Relaxed structures from a DFT study of the D022 Al3Ti(112) / 7.3 F atoms per nm² / D022 Al3Ti(112) junction

They can include metastable forms and reference structures, such as a clean host or a free molecule. Learned potentials proposed many of the starting structures, and made any amorphous part.

One of the parted halves (45 Al and 15 Ti atoms), relaxed in r2SCAN with the first 24 atoms held:
60
Lattice="7.4091 0 0 -2.9722 11.0895 0 0 0 34" pbc="T T F"
Ti 3.528 0.354 24.805
Al 0.811 1.278 24.805
Al 5.503 2.203 24.805
Al 2.785 3.127 24.805
Ti 0.068 4.051 24.805
Al 4.76 4.975 24.805
Al 2.042 5.899 24.805
Al -0.675 6.823 24.805
Ti 4.017 7.747 24.805
Al 1.299 8.671 24.805
Al -1.418 9.596 24.805
Al 3.274 10.52 24.805
Al 1.798 0.224 27.091
Ti 6.49 1.148 27.091
Al 3.773 2.072 27.091
Al 1.055 2.996 27.091
Al 5.747 3.92 27.091
Ti 3.029 4.845 27.091
Al 0.312 5.769 27.091
Al 5.004 6.693 27.091
Al 2.286 7.617 27.091
Ti -0.431 8.541 27.091
Al 4.261 9.465 27.091
Al 1.543 10.389 27.091
Al 0.469 3.62 17.839
Al 4.417 7.317 17.839
Al 0.959 11.012 17.839
Al 1.254 0.742 17.947
Al 3.292 2.646 17.947
Al 5.202 4.439 17.947
Al -0.169 6.343 17.947
Al 1.741 8.136 17.947
Al 3.78 10.04 17.947
Ti 6.009 1.659 18.021
Ti 2.549 5.356 18.021
Ti -0.911 9.053 18.021
Al 4.276 1.543 20.217
Ti 1.545 2.473 20.193
Al 6.241 3.383 20.216
Al 0.815 5.24 20.217
Ti 5.494 6.17 20.193
Al 2.781 7.079 20.216
Al 4.764 8.936 20.217
Ti 2.034 9.866 20.194
Al -0.679 10.776 20.216
Al 7.002 0.6 20.258
Al 3.542 4.297 20.258
Al 0.082 7.993 20.258
Al 5.261 0.489 22.516
Al 2.544 1.407 22.503
Al -0.18 2.331 22.516
Ti 4.518 3.255 22.523
Al 1.8 4.186 22.516
Al -0.917 5.103 22.503
Al 3.768 6.028 22.516
Ti 1.058 6.951 22.523
Al -1.66 7.882 22.515
Al 3.032 8.799 22.503
Al 0.308 9.724 22.516
Ti -2.403 10.648 22.523

One of the parted halves (36 Al and 12 Ti atoms), relaxed in r2SCAN with the first 24 atoms held:
48
Lattice="7.4091 0 0 -2.9722 11.0895 0 0 0 34" pbc="T T F"
Ti 3.45 0.272 6.5
Al 0.732 1.196 6.5
Al 5.424 2.12 6.5
Al 2.707 3.045 6.5
Ti -0.011 3.969 6.5
Al 4.681 4.893 6.5
Al 1.964 5.817 6.5
Al -0.754 6.741 6.5
Ti 3.938 7.665 6.5
Al 1.221 8.589 6.5
Al -1.497 9.513 6.5
Al 3.195 10.438 6.5
Al 5.18 0.403 8.786
Al 2.463 1.327 8.786
Al -0.255 2.251 8.786
Ti 4.437 3.175 8.786
Al 1.72 4.099 8.786
Al -0.998 5.023 8.786
Al 3.694 5.947 8.786
Ti 0.976 6.871 8.786
Al -1.741 7.796 8.786
Al 2.951 8.72 8.786
Al 0.233 9.644 8.786
Ti -2.484 10.568 8.786
Al 6.937 0.508 11.053
Al 4.2 1.452 11.089
Ti 1.475 2.386 11.147
Al 6.174 3.302 11.09
Al 3.477 4.205 11.052
Al 0.739 5.149 11.089
Ti 5.423 6.083 11.148
Al 2.713 6.999 11.091
Al 0.016 7.902 11.052
Al 4.687 8.845 11.089
Ti 1.962 9.78 11.147
Al -0.747 10.695 11.091
Ti 5.946 1.568 13.275
Ti 2.485 5.265 13.274
Ti -0.975 8.961 13.275
Al 1.19 0.644 13.376
Al 3.233 2.554 13.372
Al 5.139 4.34 13.376
Al -0.228 6.251 13.373
Al 1.678 8.038 13.376
Al 3.72 9.948 13.373
Al 0.394 3.54 13.47
Al 4.341 7.237 13.471
Al 0.883 10.932 13.472

One of the parted halves (51 Al, 6 F and 17 Ti atoms), relaxed in r2SCAN with the first 24 atoms held:
74
Lattice="7.4091 0 0 -2.9722 11.0895 0 0 0 34" pbc="T T F"
Ti 3.528 0.354 24.805
Al 0.811 1.278 24.805
Al 5.503 2.203 24.805
Al 2.785 3.127 24.805
Ti 0.068 4.051 24.805
Al 4.76 4.975 24.805
Al 2.042 5.899 24.805
Al -0.675 6.823 24.805
Ti 4.017 7.747 24.805
Al 1.299 8.671 24.805
Al -1.418 9.596 24.805
Al 3.274 10.52 24.805
Al 1.798 0.224 27.091
Ti 6.49 1.148 27.091
Al 3.773 2.072 27.091
Al 1.055 2.996 27.091
Al 5.747 3.92 27.091
Ti 3.029 4.845 27.091
Al 0.312 5.769 27.091
Al 5.004 6.693 27.091
Al 2.286 7.617 27.091
Ti -0.431 8.541 27.091
Al 4.261 9.465 27.091
Al 1.543 10.389 27.091
F 3.991 1.373 14.476
F 1.031 0.715 14.596
F 5.449 5.754 14.633
F 0.576 6.062 14.592
F 2.064 8.201 14.86
Al 4.794 2.561 15.606
Ti 2.776 0.286 15.693
Al 0.183 1.856 15.68
Ti -0.477 4.58 15.651
Al 4.225 5.167 15.747
Al 2.148 3.63 15.772
Al 1.697 6.687 15.791
F -1.06 9.615 15.778
Al 1.953 9.709 15.997
Ti -0.859 9.139 17.743
Al 4.493 7.294 17.847
Ti 6.023 1.646 17.943
Ti 2.562 5.378 17.91
Al -0.255 6.341 17.885
Al 3.772 10.013 17.922
Al 1.254 0.816 18.002
Al 3.302 2.624 17.951
Al 0.526 3.584 18.001
Al 5.279 4.433 17.981
Al 1.751 8.135 18.088
Al 0.973 11.036 18.088
Al 6.984 0.619 20.243
Ti 1.56 2.468 20.235
Al 3.521 4.338 20.235
Al 0.801 5.28 20.199
Ti 5.497 6.16 20.243
Al 2.816 7.073 20.238
Al 0.033 8.031 20.215
Al 4.762 8.93 20.197
Al 4.289 1.556 20.254
Al 6.26 3.388 20.256
Ti 2.048 9.859 20.255
Al -0.686 10.787 20.26
Al 5.265 0.484 22.528
Al 2.54 1.413 22.525
Al -0.173 2.328 22.525
Ti 4.517 3.255 22.496
Al 1.792 4.192 22.508
Al -0.918 5.107 22.518
Al 3.772 6.022 22.528
Ti 1.053 6.956 22.492
Al -1.662 7.881 22.515
Al 3.033 8.799 22.522
Al 0.314 9.721 22.516
Ti -2.399 10.643 22.5

One of the parted halves (42 Al, 5 F and 14 Ti atoms), relaxed in r2SCAN with the first 24 atoms held:
61
Lattice="7.4091 0 0 -2.9722 11.0895 0 0 0 34" pbc="T T F"
Ti 3.45 0.272 6.5
Al 0.732 1.196 6.5
Al 5.424 2.12 6.5
Al 2.707 3.045 6.5
Ti -0.011 3.969 6.5
Al 4.681 4.893 6.5
Al 1.964 5.817 6.5
Al -0.754 6.741 6.5
Ti 3.938 7.665 6.5
Al 1.221 8.589 6.5
Al -1.497 9.513 6.5
Al 3.195 10.438 6.5
Al 5.18 0.403 8.786
Al 2.463 1.327 8.786
Al -0.255 2.251 8.786
Ti 4.437 3.175 8.786
Al 1.72 4.099 8.786
Al -0.998 5.023 8.786
Al 3.694 5.947 8.786
Ti 0.976 6.871 8.786
Al -1.741 7.796 8.786
Al 2.951 8.72 8.786
Al 0.233 9.644 8.786
Ti -2.484 10.568 8.786
Al 4.199 1.46 11.034
Al 6.172 3.311 11.049
Ti 1.991 9.758 11.047
Al -0.752 10.714 11.048
Al 6.913 0.532 11.064
Ti 1.475 2.385 11.058
Al 3.43 4.256 11.089
Al 0.709 5.195 11.113
Ti 5.402 6.086 11.112
Al 2.709 7.011 11.114
Al -0.032 7.936 11.132
Al 4.694 8.839 11.073
Al 1.011 10.832 13.214
Al 1.199 0.75 13.296
Al 3.219 2.486 13.295
Al 0.479 3.462 13.306
Al 5.2 4.347 13.312
Al 1.659 8.095 13.335
Al 3.702 9.909 13.313
Ti 5.928 1.555 13.389
Ti 2.455 5.284 13.483
Al -0.345 6.28 13.467
Al 4.375 7.244 13.517
Ti -0.964 9.128 13.672
Ti 2.911 0.457 15.43
Al 4.355 5.389 15.537
Al 2.696 11 15.529
Al 4.853 2.761 15.605
Al 2.25 3.336 15.602
Ti -0.424 4.532 15.596
F -0.967 9.772 15.574
Al 0.181 1.842 15.655
Al 1.709 6.565 15.725
F 6.972 0.378 16.689
F 2.156 7.881 16.652
F 1.396 10.702 16.658
F 0.461 5.853 16.809

One of the parted halves (45 Al, 1 F and 15 Ti atoms), relaxed in r2SCAN with the first 24 atoms held:
61
Lattice="7.4091 0 0 -2.9722 11.0895 0 0 0 34" pbc="T T F"
Ti 3.528 0.354 24.805
Al 0.811 1.278 24.805
Al 5.503 2.203 24.805
Al 2.785 3.127 24.805
Ti 0.068 4.051 24.805
Al 4.76 4.975 24.805
Al 2.042 5.899 24.805
Al -0.675 6.823 24.805
Ti 4.017 7.747 24.805
Al 1.299 8.671 24.805
Al -1.418 9.596 24.805
Al 3.274 10.52 24.805
Al 1.798 0.224 27.091
Ti 6.49 1.148 27.091
Al 3.773 2.072 27.091
Al 1.055 2.996 27.091
Al 5.747 3.92 27.091
Ti 3.029 4.845 27.091
Al 0.312 5.769 27.091
Al 5.004 6.693 27.091
Al 2.286 7.617 27.091
Ti -0.431 8.541 27.091
Al 4.261 9.465 27.091
Al 1.543 10.389 27.091
F -1.848 7.951 16.491
Al 0.525 3.56 17.816
Al 4.376 7.327 17.788
Al 1.228 0.74 17.943
Al 3.296 2.654 17.945
Al 5.234 4.448 17.942
Al 1.777 8.149 17.939
Ti -0.923 9.01 17.922
Al 0.932 11.018 17.859
Ti 6.003 1.669 18.019
Ti 2.57 5.357 18.024
Al 3.673 10.116 17.982
Al -0.032 6.236 18.069
Ti 5.507 6.193 20.14
Al 4.276 1.549 20.221
Ti 1.56 2.466 20.216
Al 6.256 3.391 20.207
Al 2.768 7.089 20.226
Al 4.74 8.935 20.164
Ti 2.021 9.873 20.232
Al -0.686 10.777 20.211
Al 6.991 0.61 20.262
Al 3.567 4.296 20.255
Al 0.857 5.205 20.28
Al 0.068 8.024 20.253
Al 5.262 0.491 22.52
Al 2.546 1.407 22.51
Al -0.181 2.336 22.516
Ti 4.523 3.257 22.525
Al 1.813 4.179 22.535
Al -0.92 5.116 22.499
Al 3.772 6.03 22.512
Ti 1.06 6.957 22.523
Al -1.663 7.889 22.496
Al 3.033 8.802 22.511
Al 0.307 9.726 22.514
Ti -2.401 10.649 22.515

One of the parted halves (36 Al, 1 F and 12 Ti atoms), relaxed in r2SCAN with the first 24 atoms held:
49
Lattice="7.4091 0 0 -2.9722 11.0895 0 0 0 34" pbc="T T F"
Ti 3.45 0.272 6.5
Al 0.732 1.196 6.5
Al 5.424 2.12 6.5
Al 2.707 3.045 6.5
Ti -0.011 3.969 6.5
Al 4.681 4.893 6.5
Al 1.964 5.817 6.5
Al -0.754 6.741 6.5
Ti 3.938 7.665 6.5
Al 1.221 8.589 6.5
Al -1.497 9.513 6.5
Al 3.195 10.438 6.5
Al 5.18 0.403 8.786
Al 2.463 1.327 8.786
Al -0.255 2.251 8.786
Ti 4.437 3.175 8.786
Al 1.72 4.099 8.786
Al -0.998 5.023 8.786
Al 3.694 5.947 8.786
Ti 0.976 6.871 8.786
Al -1.741 7.796 8.786
Al 2.951 8.72 8.786
Al 0.233 9.644 8.786
Ti -2.484 10.568 8.786
Al 6.92 0.513 11.049
Al 4.191 1.474 11.075
Ti 1.473 2.385 11.116
Al 6.183 3.304 11.091
Al 3.481 4.211 11.051
Al 0.749 5.135 11.064
Al 2.707 6.99 11.059
Al -0.022 7.934 11.075
Al 4.674 8.857 11.087
Al -0.774 10.709 11.088
Ti 5.436 6.083 11.159
Ti 1.943 9.776 11.158
Ti 5.931 1.577 13.278
Ti 2.482 5.265 13.271
Al -0.165 6.168 13.312
Al 1.716 7.978 13.318
Al 1.126 0.693 13.382
Al 3.203 2.594 13.394
Al 5.158 4.334 13.365
Al 4.292 7.268 13.38
Al 3.672 9.979 13.361
Al 0.802 11.045 13.368
Al 0.427 3.49 13.494
Ti -0.974 8.96 13.546
F -0.872 8.883 15.332

One of the parted halves (51 Al, 5 F and 17 Ti atoms), relaxed in r2SCAN with the first 24 atoms held:
73
Lattice="7.4091 0 0 -2.9722 11.0895 0 0 0 34" pbc="T T F"
Ti 3.528 0.354 24.805
Al 0.811 1.278 24.805
Al 5.503 2.203 24.805
Al 2.785 3.127 24.805
Ti 0.068 4.051 24.805
Al 4.76 4.975 24.805
Al 2.042 5.899 24.805
Al -0.675 6.823 24.805
Ti 4.017 7.747 24.805
Al 1.299 8.671 24.805
Al -1.418 9.596 24.805
Al 3.274 10.52 24.805
Al 1.798 0.224 27.091
Ti 6.49 1.148 27.091
Al 3.773 2.072 27.091
Al 1.055 2.996 27.091
Al 5.747 3.92 27.091
Ti 3.029 4.845 27.091
Al 0.312 5.769 27.091
Al 5.004 6.693 27.091
Al 2.286 7.617 27.091
Ti -0.431 8.541 27.091
Al 4.261 9.465 27.091
Al 1.543 10.389 27.091
F 0.579 5.845 14.479
F 5.43 5.722 14.604
F 6.989 0.374 14.68
F 2.166 7.956 14.656
Ti -0.493 4.565 15.647
Al 1.714 6.638 15.58
Al 0.089 1.849 15.695
Al 4.817 2.608 15.687
Al 2.22 3.269 15.71
Al 4.195 5.209 15.727
F -0.919 9.759 15.732
Al 2.554 11.073 15.775
Ti 2.903 0.402 15.883
Ti -0.902 9.172 17.707
Ti 2.515 5.359 17.782
Al -0.268 6.358 17.819
Al 4.436 7.31 17.809
Al 5.269 4.427 17.949
Al 1.282 0.825 18.016
Ti 6.023 1.643 18.007
Al 3.311 2.564 18.022
Al 0.52 3.564 17.983
Al 1.738 8.176 17.974
Al 3.775 10.018 17.989
Al 1.094 10.892 18.098
Al 3.496 4.352 20.197
Al 0.783 5.283 20.167
Ti 5.484 6.167 20.215
Al 2.792 7.087 20.187
Al 0.041 8.024 20.175
Al 4.775 8.922 20.221
Al 7.002 0.606 20.273
Al 4.285 1.532 20.277
Ti 1.549 2.472 20.254
Al 6.247 3.387 20.253
Ti 2.07 9.835 20.279
Al -0.677 10.787 20.267
Al 5.267 0.487 22.54
Al 2.538 1.413 22.531
Al -0.175 2.333 22.529
Ti 4.509 3.266 22.491
Al 1.789 4.197 22.499
Al -0.923 5.112 22.508
Al 3.767 6.029 22.505
Ti 1.055 6.956 22.481
Al -1.652 7.873 22.509
Al 3.039 8.79 22.529
Al 0.313 9.716 22.515
Ti -2.395 10.637 22.518

One of the parted halves (42 Al, 5 F and 14 Ti atoms), relaxed in r2SCAN with the first 24 atoms held:
61
Lattice="7.4091 0 0 -2.9722 11.0895 0 0 0 34" pbc="T T F"
Ti 3.45 0.272 6.5
Al 0.732 1.196 6.5
Al 5.424 2.12 6.5
Al 2.707 3.045 6.5
Ti -0.011 3.969 6.5
Al 4.681 4.893 6.5
Al 1.964 5.817 6.5
Al -0.754 6.741 6.5
Ti 3.938 7.665 6.5
Al 1.221 8.589 6.5
Al -1.497 9.513 6.5
Al 3.195 10.438 6.5
Al 5.18 0.403 8.786
Al 2.463 1.327 8.786
Al -0.255 2.251 8.786
Ti 4.437 3.175 8.786
Al 1.72 4.099 8.786
Al -0.998 5.023 8.786
Al 3.694 5.947 8.786
Ti 0.976 6.871 8.786
Al -1.741 7.796 8.786
Al 2.951 8.72 8.786
Al 0.233 9.644 8.786
Ti -2.484 10.568 8.786
Al 4.205 1.459 11.039
Al 6.177 3.306 11.046
Ti 1.988 9.759 11.049
Al -0.755 10.712 11.047
Al 6.919 0.524 11.058
Ti 1.479 2.383 11.061
Al 3.438 4.253 11.08
Al 0.709 5.196 11.119
Ti 5.403 6.089 11.122
Al 2.711 7.012 11.113
Al -0.029 7.935 11.124
Al 4.689 8.845 11.086
Al 0.998 10.835 13.207
Al 1.193 0.745 13.314
Al 3.217 2.485 13.312
Al 0.487 3.456 13.302
Al 5.204 4.321 13.312
Al 1.666 8.096 13.339
Al 3.692 9.948 13.34
Ti 5.957 1.578 13.351
Ti 2.455 5.302 13.435
Al -0.349 6.267 13.481
Al 4.369 7.249 13.537
Ti -0.972 9.096 13.622
Ti 2.767 0.377 15.478
Al 2.157 3.483 15.519
Al 4.318 5.327 15.523
F -0.942 9.616 15.54
Al 2.362 11.013 15.51
Ti -0.474 4.397 15.608
Al 4.723 2.646 15.663
Al 1.627 6.51 15.709
Al 0.069 1.709 15.909
F 2.068 7.81 16.657
F 6.539 0.268 16.77
F 1.432 0.89 16.833
F 0.359 5.805 16.77

One of the parted halves (45 Al, 1 F and 15 Ti atoms), relaxed in r2SCAN with the first 24 atoms held:
61
Lattice="7.4091 0 0 -2.9722 11.0895 0 0 0 34" pbc="T T F"
Ti 3.528 0.354 24.805
Al 0.811 1.278 24.805
Al 5.503 2.203 24.805
Al 2.785 3.127 24.805
Ti 0.068 4.051 24.805
Al 4.76 4.975 24.805
Al 2.042 5.899 24.805
Al -0.675 6.823 24.805
Ti 4.017 7.747 24.805
Al 1.299 8.671 24.805
Al -1.418 9.596 24.805
Al 3.274 10.52 24.805
Al 1.798 0.224 27.091
Ti 6.49 1.148 27.091
Al 3.773 2.072 27.091
Al 1.055 2.996 27.091
Al 5.747 3.92 27.091
Ti 3.029 4.845 27.091
Al 0.312 5.769 27.091
Al 5.004 6.693 27.091
Al 2.286 7.617 27.091
Ti -0.431 8.541 27.091
Al 4.261 9.465 27.091
Al 1.543 10.389 27.091
F 3.73 6.223 16.488
Al 0.545 3.588 17.827
Al 4.398 7.387 17.785
Al 0.961 11.008 17.848
Al 3.312 2.631 17.944
Ti 2.606 5.369 17.915
Al -0.168 6.344 17.938
Al 3.751 10.033 17.942
Al 1.259 0.733 17.955
Ti 6.028 1.654 18.035
Al 1.666 8.237 17.977
Ti -0.933 9.059 18.019
Al 5.325 4.311 18.06
Ti 5.476 6.17 20.138
Al 4.28 1.547 20.221
Ti 1.561 2.459 20.206
Al 3.528 4.306 20.24
Al 0.819 5.241 20.193
Al 2.783 7.1 20.162
Al 4.754 8.949 20.231
Ti 2.028 9.879 20.242
Al -0.676 10.774 20.227
Al 7.01 0.597 20.27
Al 6.28 3.354 20.277
Al 0.069 8 20.257
Al 5.261 0.489 22.524
Al 2.545 1.403 22.508
Al -0.171 2.325 22.535
Ti 4.516 3.258 22.523
Al 1.8 4.19 22.504
Al -0.925 5.116 22.497
Al 3.764 6.031 22.495
Ti 1.059 6.951 22.511
Al -1.662 7.882 22.513
Al 3.031 8.796 22.514
Al 0.306 9.722 22.522
Ti -2.405 10.642 22.53

One of the parted halves (42 Al, 4 F and 14 Ti atoms), relaxed in r2SCAN with the first 24 atoms held:
60
Lattice="7.4091 0 0 -2.9722 11.0895 0 0 0 34" pbc="T T F"
Ti 3.45 0.272 6.5
Al 0.732 1.196 6.5
Al 5.424 2.12 6.5
Al 2.707 3.045 6.5
Ti -0.011 3.969 6.5
Al 4.681 4.893 6.5
Al 1.964 5.817 6.5
Al -0.754 6.741 6.5
Ti 3.938 7.665 6.5
Al 1.221 8.589 6.5
Al -1.497 9.513 6.5
Al 3.195 10.438 6.5
Al 5.18 0.403 8.786
Al 2.463 1.327 8.786
Al -0.255 2.251 8.786
Ti 4.437 3.175 8.786
Al 1.72 4.099 8.786
Al -0.998 5.023 8.786
Al 3.694 5.947 8.786
Ti 0.976 6.871 8.786
Al -1.741 7.796 8.786
Al 2.951 8.72 8.786
Al 0.233 9.644 8.786
Ti -2.484 10.568 8.786
Al 4.203 1.458 11.048
Al 6.182 3.313 11.044
Al -0.752 10.703 11.034
Al 6.916 0.524 11.054
Ti 1.48 2.387 11.053
Al 3.438 4.259 11.082
Al 0.711 5.198 11.113
Ti 5.404 6.092 11.115
Al 2.711 7.013 11.116
Al -0.028 7.933 11.125
Al 4.685 8.843 11.087
Ti 1.983 9.761 11.061
Al 0.964 10.857 13.221
Al 1.21 0.743 13.264
Al 3.226 2.517 13.323
Al 0.489 3.461 13.304
Al 5.21 4.332 13.312
Al 1.668 8.098 13.346
Ti 5.968 1.568 13.352
Ti 2.456 5.293 13.449
Al 3.695 9.934 13.354
Al -0.341 6.273 13.465
Al 4.374 7.234 13.544
Ti -0.977 9.093 13.628
Ti 2.678 0.393 15.516
Al 2.182 3.455 15.546
Al 4.315 5.294 15.53
F -0.951 9.581 15.54
Al 2.291 10.997 15.457
Ti -0.481 4.473 15.6
Al 0.066 1.822 15.66
Al 1.665 6.521 15.719
Al 4.771 2.595 15.751
F 0.968 0.637 16.66
F 2.169 7.758 16.716
F 0.374 5.843 16.775

One of the parted halves (45 Al, 2 F and 15 Ti atoms), relaxed in r2SCAN with the first 24 atoms held:
62
Lattice="7.4091 0 0 -2.9722 11.0895 0 0 0 34" pbc="T T F"
Ti 3.528 0.354 24.805
Al 0.811 1.278 24.805
Al 5.503 2.203 24.805
Al 2.785 3.127 24.805
Ti 0.068 4.051 24.805
Al 4.76 4.975 24.805
Al 2.042 5.899 24.805
Al -0.675 6.823 24.805
Ti 4.017 7.747 24.805
Al 1.299 8.671 24.805
Al -1.418 9.596 24.805
Al 3.274 10.52 24.805
Al 1.798 0.224 27.091
Ti 6.49 1.148 27.091
Al 3.773 2.072 27.091
Al 1.055 2.996 27.091
Al 5.747 3.92 27.091
Ti 3.029 4.845 27.091
Al 0.312 5.769 27.091
Al 5.004 6.693 27.091
Al 2.286 7.617 27.091
Ti -0.431 8.541 27.091
Al 4.261 9.465 27.091
Al 1.543 10.389 27.091
F 1.69 4.18 16.469
F -1.864 7.913 16.503
Al 0.478 3.571 17.745
Al 4.347 7.327 17.802
Al 0.977 10.958 17.84
Al 1.256 0.736 17.941
Al 5.27 4.454 17.933
Ti 2.534 5.311 17.926
Al 1.755 8.155 17.922
Ti -0.931 9.007 17.921
Ti 6.02 1.664 18.021
Al 3.687 10.1 17.975
Al 3.425 2.546 18.071
Al -0.098 6.29 18.121
Ti 1.57 2.485 20.155
Al 6.239 3.399 20.213
Al 3.546 4.327 20.245
Ti 5.493 6.196 20.169
Al 2.753 7.086 20.213
Al 4.739 8.936 20.17
Al -0.675 10.78 20.204
Al 7.012 0.605 20.257
Al 4.315 1.513 20.282
Al 0.83 5.195 20.264
Al 0.058 8.03 20.26
Ti 2.034 9.864 20.252
Al 5.273 0.483 22.537
Al 2.542 1.417 22.503
Al -0.18 2.337 22.51
Ti 4.523 3.262 22.524
Al 1.811 4.185 22.523
Al -0.92 5.118 22.506
Al 3.771 6.031 22.507
Ti 1.062 6.957 22.521
Al -1.661 7.889 22.501
Al 3.037 8.798 22.516
Al 0.306 9.73 22.517
Ti -2.398 10.649 22.515

One of the parted halves (42 Al, 6 F and 14 Ti atoms, net moment 0.6 μB), relaxed in r2SCAN with the first 24 atoms held:
62
Lattice="7.4091 0 0 -2.9722 11.0895 0 0 0 34" pbc="T T F"
Ti 3.45 0.272 6.5
Al 0.732 1.196 6.5
Al 5.424 2.12 6.5
Al 2.707 3.045 6.5
Ti -0.011 3.969 6.5
Al 4.681 4.893 6.5
Al 1.964 5.817 6.5
Al -0.754 6.741 6.5
Ti 3.938 7.665 6.5
Al 1.221 8.589 6.5
Al -1.497 9.513 6.5
Al 3.195 10.438 6.5
Al 5.18 0.403 8.786
Al 2.463 1.327 8.786
Al -0.255 2.251 8.786
Ti 4.437 3.175 8.786
Al 1.72 4.099 8.786
Al -0.998 5.023 8.786
Al 3.694 5.947 8.786
Ti 0.976 6.871 8.786
Al -1.741 7.796 8.786
Al 2.951 8.72 8.786
Al 0.233 9.644 8.786
Ti -2.484 10.568 8.786
Al 4.196 1.465 11.026
Al 6.168 3.309 11.047
Al 6.905 0.529 11.065
Ti 1.476 2.381 11.05
Al 3.433 4.254 11.066
Al 0.713 5.185 11.093
Ti 5.403 6.085 11.11
Al 2.709 7.01 11.124
Al -0.04 7.942 11.131
Al 4.684 8.836 11.067
Ti 1.984 9.751 11.083
Al -0.766 10.709 11.052
Al 0.966 10.898 13.189
Al 1.19 0.755 13.309
Al 3.213 2.514 13.285
Al 0.468 3.477 13.284
Al 5.202 4.372 13.309
Al 3.724 9.92 13.304
Ti 5.928 1.581 13.394
Ti 2.464 5.252 13.424
Al -0.311 6.278 13.403
Al 4.382 7.206 13.485
Al 1.685 8.074 13.456
Ti -0.99 9.125 13.652
Al 5.7 0.027 15.53
Ti 2.923 0.528 15.458
F 1.656 8.171 15.531
F -0.889 9.744 15.536
Al 0.201 1.887 15.618
Al 4.852 2.843 15.6
Al 2.251 3.398 15.568
Ti -0.386 4.597 15.59
Al 4.357 5.469 15.598
Al 1.839 6.444 15.739
F 1.461 10.688 16.643
F 7.015 0.444 16.7
F 0.517 5.995 16.815
F 3.276 6.393 16.841

One of the parted halves (45 Al and 15 Ti atoms, net moment 0.7 μB), relaxed in r2SCAN with the first 24 atoms held:
60
Lattice="7.4091 0 0 -2.9722 11.0895 0 0 0 34" pbc="T T F"
Ti 3.528 0.354 24.805
Al 0.811 1.278 24.805
Al 5.503 2.203 24.805
Al 2.785 3.127 24.805
Ti 0.068 4.051 24.805
Al 4.76 4.975 24.805
Al 2.042 5.899 24.805
Al -0.675 6.823 24.805
Ti 4.017 7.747 24.805
Al 1.299 8.671 24.805
Al -1.418 9.596 24.805
Al 3.274 10.52 24.805
Al 1.798 0.224 27.091
Ti 6.49 1.148 27.091
Al 3.773 2.072 27.091
Al 1.055 2.996 27.091
Al 5.747 3.92 27.091
Ti 3.029 4.845 27.091
Al 0.312 5.769 27.091
Al 5.004 6.693 27.091
Al 2.286 7.617 27.091
Ti -0.431 8.541 27.091
Al 4.261 9.465 27.091
Al 1.543 10.389 27.091
Al 0.46 3.631 17.853
Al 5.204 4.441 17.949
Al 4.41 7.326 17.852
Al 1.743 8.139 17.948
Al 0.95 11.021 17.852
Al 1.256 0.745 17.951
Ti 6.009 1.661 18.017
Al 3.292 2.646 17.952
Ti 2.549 5.358 18.016
Al -0.169 6.344 17.952
Ti -0.911 9.055 18.017
Al 3.782 10.04 17.952
Al 4.277 1.544 20.222
Ti 1.546 2.475 20.193
Al 6.242 3.385 20.221
Al 0.816 5.241 20.222
Ti 5.494 6.172 20.194
Al 2.781 7.081 20.219
Al 4.765 8.937 20.221
Ti 2.034 9.867 20.195
Al -0.679 10.777 20.221
Al 7.002 0.604 20.261
Al 3.542 4.3 20.261
Al 0.082 7.996 20.26
Al 5.261 0.488 22.518
Al 2.543 1.407 22.504
Al -0.18 2.332 22.518
Ti 4.518 3.255 22.525
Al 1.8 4.186 22.517
Al -0.918 5.105 22.505
Al 3.769 6.028 22.517
Ti 1.058 6.952 22.524
Al -1.66 7.883 22.517
Al 3.032 8.8 22.504
Al 0.309 9.724 22.518
Ti -2.403 10.648 22.525
